Relaxed crystal structures

CaCe(AsO4)2 (I-4m2), relaxed in r2SCAN:
{"group": "I-4m2", "cell": {"a": 7.146, "c": 6.355}, "sites": [["Ca", "2a", 0, 0, 0], ["Ce", "2c", 0, 0.5, 0.25], ["As", "2b", 0, 0, 0.5], ["As", "2d", 0, 0.5, 0.75], ["O", "8i", 0.1841, 0, 0.6666], ["O", "8i", 0.3215, 0, 0.0757]]}

Lu2TaNbO8 (P2), relaxed in r2SCAN:
{"group": "P2", "cell": {"a": 5.054, "b": 5.383, "c": 5.239, "beta": 95.81}, "sites": [["Lu", "1a", 0, 0.769, 0], ["Lu", "1b", 0, 0.2429, 0.5], ["Ta", "1c", 0.5, 0.305, 0], ["Nb", "1d", 0.5, 0.711, 0.5], ["O", "2e", 0.2607, 0.4423, 0.2372], ["O", "2e", 0.2654, 0.5671, 0.7392], ["O", "2e", 0.2506, 0.0824, 0.8414], ["O", "2e", 0.2476, 0.9266, 0.3428]]}

ZnZrTa2O8 (P2), relaxed in r2SCAN:
{"group": "P2", "cell": {"a": 4.806, "b": 5.731, "c": 5.079, "beta": 91.35}, "sites": [["Zn", "1c", 0.5, 0.68, 0], ["Zr", "1d", 0.5, 0.3163, 0.5], ["Ta", "1a", 0, 0.1571, 0], ["Ta", "1b", 0, 0.8038, 0.5], ["O", "2e", 0.215, 0.8823, 0.1863], ["O", "2e", 0.2212, 0.0971, 0.6809], ["O", "2e", 0.2591, 0.3663, 0.16], ["O", "2e", 0.2661, 0.6037, 0.657]]}

TlLuTa2O8 (P2), relaxed in r2SCAN:
{"group": "P2", "cell": {"a": 4.997, "b": 5.807, "c": 5.226, "beta": 92.59}, "sites": [["Lu", "1a", 0, 0.769, 0], ["Tl", "1b", 0, 0.1584, 0.5], ["Ta", "1c", 0.5, 0.2889, 0], ["Ta", "1d", 0.5, 0.6438, 0.5], ["O", "2e", 0.286, 0.3716, 0.2995], ["O", "2e", 0.2915, 0.5625, 0.8011], ["O", "2e", 0.2447, 0.0794, 0.861], ["O", "2e", 0.2454, 0.8463, 0.3498]]}

TlHf2TaO8 (P1), relaxed in r2SCAN:
{"group": "P1", "cell": {"a": 5.149, "b": 5.232, "c": 5.298, "alpha": 90.02, "beta": 98.63, "gamma": 91.01}, "sites": [["Tl", "1a", 0.276, 0.04, 0.208], ["Ta", "1a", 0.7299, 0.5472, 0.2836], ["Hf", "1a", 0.7273, 0.9686, 0.7803], ["Hf", "1a", 0.2786, 0.4672, 0.7029], ["O", "1a", 0.0605, 0.3748, 0.3316], ["O", "1a", 0.8991, 0.8359, 0.1505], ["O", "1a", 0.9336, 0.6744, 0.6453], ["O", "1a", 0.0765, 0.1663, 0.8161], ["O", "1a", 0.4756, 0.7501, 0.4744], ["O", "1a", 0.5847, 0.2822, 0.0209], ["O", "1a", 0.5616, 0.2607, 0.525], ["O", "1a", 0.4557, 0.7359, 0.9679]]}

LuHf2TaO8 (P1), relaxed in r2SCAN:
{"group": "P1", "cell": {"a": 5.038, "b": 5.257, "c": 5.064, "alpha": 89.72, "beta": 88.77, "gamma": 90.42}, "sites": [["Lu", "1a", 0.267, 0.03, 0.25], ["Ta", "1a", 0.7339, 0.5383, 0.2361], ["Hf", "1a", 0.7407, 0.9712, 0.7466], ["Hf", "1a", 0.2773, 0.4729, 0.7391], ["O", "1a", 0.0551, 0.3878, 0.1128], ["O", "1a", 0.9092, 0.8623, 0.1028], ["O", "1a", 0.9481, 0.6403, 0.5791], ["O", "1a", 0.0875, 0.1361, 0.6419], ["O", "1a", 0.5553, 0.2532, -0.0099], ["O", "1a", 0.4695, 0.7222, -0.0039], ["O", "1a", 0.4849, 0.7611, 0.4969], ["O", "1a", 0.5627, 0.2813, 0.4893]]}

TlLuTa2O8 (C2), relaxed in r2SCAN:
{"group": "I2", "cell": {"a": 5.269, "b": 11.068, "c": 5.003, "beta": 94.77}, "sites": [["Lu", "2a", 0, 0.62, 0], ["Tl", "2b", 0, 0.8892, 0.5], ["Ta", "2a", 0, 0.1489, 0], ["Ta", "2b", 0, 0.3504, 0.5], ["O", "4c", 0.8432, 0.4589, 0.2502], ["O", "4c", 0.3265, 0.5442, 0.2585], ["O", "4c", 0.7283, 0.7148, 0.2546], ["O", "4c", 0.2503, 0.2837, 0.2671]]}

BiHf2TaO8 (P1), relaxed in r2SCAN:
{"group": "P1", "cell": {"a": 5.123, "b": 5.34, "c": 5.127, "alpha": 89.28, "beta": 88.1, "gamma": 90.16}, "sites": [["Bi", "1a", 0.267, 0.03, 0.25], ["Ta", "1a", 0.743, 0.5412, 0.2215], ["Hf", "1a", 0.7578, 0.9761, 0.7399], ["Hf", "1a", 0.2973, 0.4841, 0.7316], ["O", "1a", 0.0731, 0.4199, 0.1051], ["O", "1a", 0.8978, 0.875, 0.0995], ["O", "1a", 0.9802, 0.6629, 0.5738], ["O", "1a", 0.1047, 0.1503, 0.6605], ["O", "1a", 0.5869, 0.2742, 0.9769], ["O", "1a", 0.4889, 0.7253, 0.9781], ["O", "1a", 0.5136, 0.7596, 0.4895], ["O", "1a", 0.5895, 0.2911, 0.4842]]}

LuHf2TaO8 (C2), relaxed in r2SCAN:
{"group": "I2", "cell": {"a": 5.169, "b": 10.571, "c": 5.06, "beta": 94.84}, "sites": [["Lu", "2a", 0, 0.622, 0], ["Hf", "2b", 0, 0.8854, 0.5], ["Hf", "2a", 0, 0.143, 0], ["Ta", "2b", 0, 0.3557, 0.5], ["O", "4c", 0.8192, 0.4677, 0.2632], ["O", "4c", 0.3344, 0.5293, 0.221], ["O", "4c", 0.7628, 0.7301, 0.2773], ["O", "4c", 0.2413, 0.2839, 0.2678]]}
